Relaxed structures: Cmcm BaZnOS(010) on I-42d CuInS2(101)

4 cells of BaZnOS(010) on 3 of CuInS2(101), with [201] along [1-3-1]; the film is strained by +4.9% and +1.6% in the plane and −2.8% along its normal. The learned potential PET-MAD placed the film on the substrate, for up to three pairs of terminations. DFT then relaxed up to 6 Å on each side of the interface, with the rest of the substrate held and the rest of the film rigid, and the same atoms of each slab alone.

The interface (24 Ba, 30 Cu, 30 In, 24 O, 84 S and 24 Zn atoms), relaxed in r2SCAN+rVV10:
216
Lattice="8.2456 6.1944 0 -8.2456 6.1944 0 0 0 56" pbc="T T F"
S 1.465 2.058 6.769
S -1.284 8.253 6.769
S 4.213 8.253 6.769
Cu -0.006 0.662 7.405
Cu -2.754 6.857 7.405
Cu 2.743 6.857 7.405
Cu 0.31 3.42 8.056
Cu -2.439 9.614 8.056
Cu 3.059 9.614 8.056
S -4.255 5.568 8.236
S 1.242 5.568 8.236
S 6.739 5.568 8.236
In -5.601 7.635 8.816
In -0.104 7.635 8.816
In 5.393 7.635 8.816
S -1.273 3.237 9.6
S 4.224 3.237 9.6
S 1.476 9.432 9.6
In -2.747 5.154 10.185
In 2.75 5.154 10.185
In 0.001 11.348 10.185
S -6.851 7.053 10.924
S -1.354 7.053 10.924
S 4.143 7.053 10.924
Cu 0.013 2.629 11.407
Cu -2.736 8.823 11.407
Cu 2.762 8.823 11.407
S -4.282 4.486 12.018
S 1.215 4.486 12.018
S -1.534 10.68 12.018
Cu -5.497 6.339 12.634
Cu 0 6.339 12.634
Cu 5.497 6.339 12.634
S -1.374 1.927 13.107
S -4.123 8.122 13.107
S 1.374 8.122 13.107
In -2.748 3.852 13.866
In 2.748 3.852 13.866
In 0 10.046 13.866
S -6.712 5.705 14.482
S -1.215 5.705 14.482
S 4.282 5.705 14.482
In 0 1.364 15.097
In -2.748 7.559 15.097
In 2.748 7.559 15.097
S -4.123 3.289 15.856
S 1.374 3.289 15.856
S -1.374 9.483 15.856
Cu -5.497 5.071 16.329
Cu 0 5.071 16.329
Cu 5.497 5.071 16.329
S -4.282 6.925 16.945
S 1.215 6.925 16.945
S 6.712 6.925 16.945
Cu -2.748 2.584 17.56
Cu 2.748 2.584 17.56
Cu 0 8.778 17.56
S -1.374 4.367 18.033
S 4.123 4.367 18.033
S 1.374 10.561 18.033
In 0 0.097 18.792
In -2.748 6.291 18.792
In 2.749 6.291 18.792
S 1.534 1.95 19.408
S -1.215 8.144 19.408
S 4.282 8.144 19.408
In 0 3.803 20.024
In -2.748 9.998 20.024
In 2.748 9.998 20.024
S -4.123 5.728 20.782
S 1.374 5.728 20.782
S 6.871 5.728 20.782
Cu -5.497 7.51 21.255
Cu 0 7.51 21.255
Cu 5.497 7.51 21.255
S -1.534 3.17 21.871
S 3.963 3.17 21.871
S 1.215 9.364 21.871
Cu -2.748 5.023 22.487
Cu 2.748 5.023 22.487
Cu 0 11.217 22.487
S -6.871 6.806 22.959
S -1.374 6.806 22.959
S 4.123 6.806 22.959
In 0 2.536 23.718
In -2.748 8.73 23.718
In 2.748 8.73 23.718
S -3.963 4.389 24.334
S 1.534 4.389 24.334
S -1.215 10.584 24.334
In -5.497 6.243 24.95
In 0 6.243 24.95
In 5.497 6.243 24.95
S -1.371 1.978 25.718
S 1.39 8.136 25.713
S -4.15 8.194 25.693
Cu 0.049 9.95 26.141
Cu -2.829 3.695 26.216
Cu 2.652 3.726 26.259
S -1.538 5.538 26.75
S 3.945 5.584 26.763
S -7.067 5.652 26.775
Cu -2.701 7.435 27.286
Cu 0.013 1.339 27.447
Cu 2.642 7.345 27.502
S -1.297 9.188 27.845
S 3.979 9.196 27.871
S 1.379 3.09 28.081
In 5.708 5.081 28.411
In -5.475 5.072 28.576
In -0.157 4.976 28.736
S -3.871 6.824 29.132
S 7.029 6.926 29.276
S 1.516 6.683 29.388
In 3.167 2.622 29.776
In 0.168 8.696 29.778
In -2.925 2.401 29.876
S 4.601 4.472 30.489
S -1.902 4.576 30.47
S 1.399 10.705 30.571
S 3.757 8.07 31.963
S -0.609 8.062 32.128
S -0.54 1.926 32.295
S -4.855 8.043 32.261
Ba -4.65 4.952 32.97
Ba -0.602 11.279 33.014
Zn 1.548 8.153 33.144
Ba -0.565 4.959 33.221
Zn -2.71 8.154 33.194
Ba 3.546 5.055 33.258
Zn 5.659 8.127 33.293
Zn 1.414 1.938 33.373
O 1.6 9.722 34.315
O -2.631 6.599 34.423
O 1.562 6.624 34.407
O -2.62 9.709 34.403
O -2.714 3.53 34.462
O 1.514 3.553 34.523
O 5.563 6.575 34.521
O -6.779 6.599 34.591
Zn 1.519 11.188 35.645
Zn 5.641 5.011 35.696
Zn -2.688 5.071 35.67
Zn 1.499 5.094 35.72
Ba -0.588 8.134 35.727
Ba -0.579 1.895 35.825
Ba -4.722 8.102 35.795
Ba 3.57 8.156 35.792
S -0.586 5.071 36.813
S -0.553 11.155 36.832
S -4.7 5.024 36.874
S 3.563 5.034 36.859
S 1.489 1.928 38.305
S -2.634 8.122 38.305
S 1.489 8.122 38.305
S 5.612 8.122 38.305
Ba -2.634 5.025 39.367
Ba 1.489 5.025 39.367
Ba 5.612 5.025 39.367
Ba 1.489 11.219 39.367
Zn -0.572 1.927 39.469
Zn -4.695 8.122 39.469
Zn -0.572 8.122 39.469
Zn 3.55 8.122 39.469
O -0.572 3.475 40.694
O 3.551 3.475 40.694
O -4.695 6.572 40.692
O -0.573 6.572 40.692
O 3.55 6.572 40.692
O 7.673 6.572 40.692
O -0.572 9.669 40.694
O 3.551 9.669 40.694
Zn -4.695 5.024 41.917
Zn -0.573 5.024 41.917
Zn 3.55 5.024 41.917
Zn -0.573 11.219 41.917
Ba 1.489 1.928 42.019
Ba -2.634 8.122 42.019
Ba 1.489 8.122 42.019
Ba 5.612 8.122 42.019
S -2.634 5.025 43.082
S 1.489 5.025 43.082
S 5.612 5.025 43.082
S 1.489 11.22 43.082
S -0.572 1.928 44.545
S -4.695 8.122 44.545
S -0.572 8.122 44.545
S 3.551 8.122 44.545
Ba -4.69 5.027 45.636
Ba -0.567 5.027 45.636
Ba 3.556 5.027 45.636
Ba -0.567 11.222 45.636
Zn 1.489 1.925 45.675
Zn -2.634 8.119 45.675
Zn 1.489 8.119 45.675
Zn 5.612 8.119 45.675
O -2.637 3.432 46.94
O 1.485 3.432 46.94
O -6.763 6.599 46.923
O -2.64 6.599 46.923
O 1.483 6.599 46.923
O 5.605 6.599 46.923
O -2.638 9.626 46.94
O 1.485 9.626 46.94
Ba -0.57 1.925 48.155
Zn -2.636 5.021 48.176
Zn 1.486 5.021 48.176
Zn 5.609 5.021 48.176
Ba -4.693 8.12 48.155
Ba -0.57 8.12 48.155
Ba 3.553 8.12 48.155
Zn 1.487 11.215 48.176
S -4.696 5.027 49.247
S -0.573 5.027 49.247
S 3.55 5.027 49.247
S -0.573 11.221 49.247

The strained slab of Cmcm BaZnOS(010) alone (24 Ba, 24 O, 24 S and 24 Zn atoms), relaxed in r2SCAN+rVV10:
96
Lattice="8.2456 6.1944 0 -8.2456 6.1944 0 0 0 30.24" pbc="T T F"
S -0.572 1.928 6.575
S -4.696 8.127 6.574
S -0.573 8.122 6.576
S 3.551 8.127 6.574
Zn 1.489 1.928 7.634
Zn -2.635 8.121 7.634
Zn 1.49 8.122 7.634
Zn 5.612 8.121 7.634
Ba -4.695 5.03 7.664
Ba -0.572 5.024 7.665
Ba 3.551 5.029 7.664
Ba -0.572 11.219 7.665
O -2.632 3.513 8.888
O 1.486 3.516 8.886
O -6.754 6.53 8.879
O -2.638 6.527 8.877
O 1.492 6.53 8.88
O 5.61 6.527 8.878
O -2.634 9.707 8.887
O 1.486 9.71 8.886
Ba -0.571 1.931 10.178
Zn -2.634 5.024 10.15
Zn 1.49 5.026 10.15
Zn 5.612 5.024 10.15
Ba -4.694 8.124 10.178
Ba -0.57 8.126 10.178
Ba 3.552 8.124 10.178
Zn 1.49 11.22 10.15
S -4.695 5.026 11.282
S -0.572 5.029 11.281
S 3.551 5.027 11.282
S -0.572 11.223 11.281
S 1.49 1.93 12.726
S -2.633 8.124 12.726
S 1.49 8.124 12.726
S 5.613 8.124 12.726
Ba -2.633 5.027 13.787
Ba 1.49 5.027 13.787
Ba 5.613 5.027 13.787
Ba 1.49 11.221 13.787
Zn -0.572 1.929 13.89
Zn -4.694 8.124 13.89
Zn -0.572 8.124 13.89
Zn 3.551 8.124 13.89
O -0.571 3.477 15.115
O 3.551 3.477 15.115
O -4.695 6.574 15.113
O -0.572 6.574 15.113
O 3.551 6.574 15.113
O 7.674 6.574 15.113
O -0.572 9.671 15.115
O 3.551 9.671 15.115
Zn -4.695 5.027 16.337
Zn -0.572 5.027 16.337
Zn 3.551 5.027 16.337
Zn -0.572 11.221 16.337
Ba 1.49 1.93 16.44
Ba -2.633 8.124 16.44
Ba 1.489 8.124 16.44
Ba 5.612 8.124 16.44
S -2.633 5.027 17.503
S 1.49 5.027 17.503
S 5.612 5.027 17.503
S 1.49 11.222 17.503
S -0.572 1.93 18.966
S -4.694 8.124 18.966
S -0.571 8.124 18.966
S 3.551 8.124 18.966
Zn 1.49 1.927 20.096
Ba -4.689 5.029 20.057
Ba -0.567 5.029 20.057
Ba 3.556 5.029 20.057
Zn -2.633 8.121 20.096
Zn 1.49 8.121 20.096
Zn 5.612 8.121 20.096
Ba -0.567 11.224 20.057
O -6.762 6.601 21.344
O -2.639 6.601 21.344
O 1.483 6.601 21.344
O 5.606 6.601 21.344
O -2.637 3.434 21.361
O 1.486 3.434 21.361
O -2.637 9.628 21.361
O 1.486 9.628 21.361
Ba -0.569 1.927 22.575
Zn -2.636 5.023 22.597
Zn 1.487 5.023 22.597
Zn 5.61 5.023 22.597
Ba -4.692 8.122 22.575
Ba -0.569 8.122 22.575
Ba 3.553 8.122 22.575
Zn 1.487 11.217 22.597
S -4.695 5.029 23.668
S -0.573 5.029 23.668
S 3.55 5.029 23.668
S -0.573 11.223 23.668

The interface (24 Ba, 30 Cu, 30 In, 24 O, 84 S and 24 Zn atoms), relaxed in r2SCAN+rVV10:
216
Lattice="8.2456 6.1944 0 -8.2456 6.1944 0 0 0 56" pbc="T T F"
S -4.144 5.666 6.797
S 1.353 5.666 6.797
S 6.85 5.666 6.797
S -1.138 3.288 7.998
S 4.359 3.288 7.998
S 1.611 9.483 7.998
In -5.107 7.411 8.081
In 0.39 7.411 8.081
In 5.887 7.411 8.081
In -2.731 5.019 8.662
In 2.766 5.019 8.662
In 0.017 11.214 8.662
S -6.98 7.021 9.579
S -1.483 7.021 9.579
S 4.014 7.021 9.579
Cu -0.102 2.672 9.937
Cu -2.851 8.867 9.937
Cu 2.646 8.867 9.937
S -4.26 4.461 10.581
S 1.237 4.461 10.581
S -1.512 10.655 10.581
Cu -5.479 6.309 11.183
Cu 0.018 6.309 11.183
Cu 5.515 6.309 11.183
S -1.388 1.922 11.693
S -4.137 8.117 11.693
S 1.36 8.117 11.693
In -2.748 3.852 12.441
In 2.748 3.852 12.441
In 0 10.046 12.441
S -6.712 5.705 13.057
S -1.215 5.705 13.057
S 4.282 5.705 13.057
In 0 1.364 13.672
In -2.748 7.559 13.672
In 2.748 7.559 13.672
S -4.123 3.289 14.431
S 1.374 3.289 14.431
S -1.374 9.483 14.431
Cu -5.497 5.071 14.904
Cu 0 5.071 14.904
Cu 5.497 5.071 14.904
S -4.282 6.925 15.52
S 1.215 6.925 15.52
S 6.712 6.925 15.52
Cu -2.748 2.584 16.136
Cu 2.748 2.584 16.136
Cu 0 8.778 16.136
S -1.374 4.367 16.608
S 4.123 4.367 16.608
S 1.374 10.561 16.608
In 0 0.097 17.367
In -2.748 6.291 17.367
In 2.749 6.291 17.367
S 1.534 1.95 17.983
S -1.215 8.144 17.983
S 4.282 8.144 17.983
In 0 3.803 18.599
In -2.748 9.998 18.599
In 2.748 9.998 18.599
S -4.123 5.728 19.358
S 1.374 5.728 19.358
S 6.871 5.728 19.358
Cu -5.497 7.51 19.83
Cu 0 7.51 19.83
Cu 5.497 7.51 19.83
S -1.534 3.17 20.446
S 3.963 3.17 20.446
S 1.215 9.364 20.446
Cu -2.748 5.023 21.062
Cu 2.748 5.023 21.062
Cu 0 11.217 21.062
S -6.871 6.806 21.535
S -1.374 6.806 21.535
S 4.123 6.806 21.535
In 0 2.536 22.294
In -2.748 8.73 22.294
In 2.748 8.73 22.294
S -3.963 4.389 22.909
S 1.534 4.389 22.909
S -1.215 10.584 22.909
In -5.497 6.243 23.525
In 0 6.243 23.525
In 5.497 6.243 23.525
S -1.374 1.972 24.284
S -4.123 8.167 24.284
S 1.374 8.167 24.284
Cu -2.748 3.755 24.757
Cu 2.748 3.755 24.757
Cu 0 9.95 24.757
S -7.031 5.609 25.372
S -1.534 5.609 25.372
S 3.963 5.609 25.372
Cu -0.059 1.225 26.048
Cu 2.716 7.442 26.015
Cu -2.757 7.461 26.023
S 1.337 3.033 26.42
S 4.167 9.175 26.432
S -1.354 9.235 26.483
In -5.447 4.913 27.149
In 5.629 5.053 27.126
In -0.032 4.938 27.213
S 1.337 6.912 27.786
S -3.943 6.762 27.89
S 7.174 6.793 28.045
In 2.747 2.436 28.363
In -2.714 2.43 28.452
In -0.165 8.729 28.626
S 4.039 4.485 28.922
Cu 2.996 6.423 29.116
S -1.466 4.458 29.182
S 1.452 10.602 29.166
Cu -2.881 6.205 29.903
Cu -7.875 6.294 29.906
S 4.014 8.003 30.258
Cu 0.257 3.744 30.398
Cu -5.005 3.903 30.424
S 1.577 1.965 30.459
S -1.683 8.131 30.51
Cu -2.922 9.952 30.602
S -3.893 5.219 31.885
S 0.17 11.399 32.073
S 0.274 5.176 32.157
S 4.417 5.027 32.263
Ba 0.22 8.274 33.05
Zn -5.982 5.132 33.12
Zn -1.837 5.096 33.147
Ba -3.938 8.152 33.095
Zn 2.309 5.067 33.229
Ba 4.398 8.152 33.225
Ba 0.244 1.996 33.251
Zn 6.466 5.098 33.272
O 2.33 9.741 34.336
O -1.873 3.542 34.398
O -5.908 6.644 34.426
O -1.919 6.649 34.379
O 2.353 6.652 34.436
O 2.272 3.515 34.467
O 6.436 6.666 34.511
O -1.684 9.722 34.468
Zn -1.812 8.168 35.636
Zn 2.287 8.214 35.623
Zn -1.832 2.031 35.706
Zn 2.332 1.985 35.688
Ba -3.889 5.112 35.734
Ba 0.25 5.115 35.729
Ba 4.378 5.09 35.758
Ba 0.252 11.284 35.766
S 0.248 2.019 36.818
S -3.862 8.195 36.822
S 0.255 8.174 36.8
S 4.345 8.225 36.82
S -5.937 5.104 38.274
S -1.814 5.104 38.274
S 2.309 5.104 38.274
S 6.432 5.104 38.274
Ba -1.814 2.007 39.336
Ba 2.309 2.007 39.336
Ba -1.814 8.201 39.336
Ba 2.309 8.201 39.336
Zn -3.875 5.104 39.438
Zn 0.248 5.104 39.438
Zn 4.37 5.104 39.438
Zn 0.247 11.298 39.438
O 0.248 0.457 40.663
O -3.876 3.554 40.661
O 0.247 3.554 40.661
O 4.37 3.554 40.661
O -3.875 6.651 40.663
O 0.248 6.651 40.663
O 4.37 6.651 40.663
O 0.247 9.749 40.661
Zn 0.247 2.006 41.886
Zn -3.876 8.201 41.886
Zn 0.247 8.201 41.886
Zn 4.37 8.201 41.886
Ba -5.937 5.104 41.988
Ba -1.814 5.104 41.988
Ba 2.309 5.104 41.988
Ba 6.431 5.104 41.988
S -1.814 2.007 43.051
S 2.309 2.007 43.051
S -1.814 8.202 43.051
S 2.309 8.202 43.051
S -3.875 5.104 44.514
S 0.248 5.104 44.514
S 4.37 5.104 44.514
S 0.248 11.298 44.514
Ba 0.253 2.009 45.605
Zn -5.937 5.101 45.644
Zn -1.814 5.101 45.644
Zn 2.309 5.101 45.644
Zn 6.432 5.101 45.644
Ba -3.87 8.204 45.605
Ba 0.253 8.204 45.605
Ba 4.375 8.204 45.605
O -1.82 3.581 46.892
O 2.302 3.581 46.892
O -5.941 6.608 46.909
O -1.818 6.608 46.909
O 2.305 6.608 46.909
O 6.428 6.608 46.909
O -1.82 9.775 46.892
O 2.302 9.775 46.892
Zn -1.817 2.003 48.145
Zn 2.306 2.003 48.145
Ba -3.873 5.102 48.124
Ba 0.25 5.102 48.124
Ba 4.372 5.102 48.124
Zn -1.817 8.197 48.145
Zn 2.306 8.197 48.145
Ba 0.25 11.296 48.124
S 0.247 2.009 49.216
S -3.876 8.203 49.216
S 0.247 8.203 49.216
S 4.369 8.203 49.216
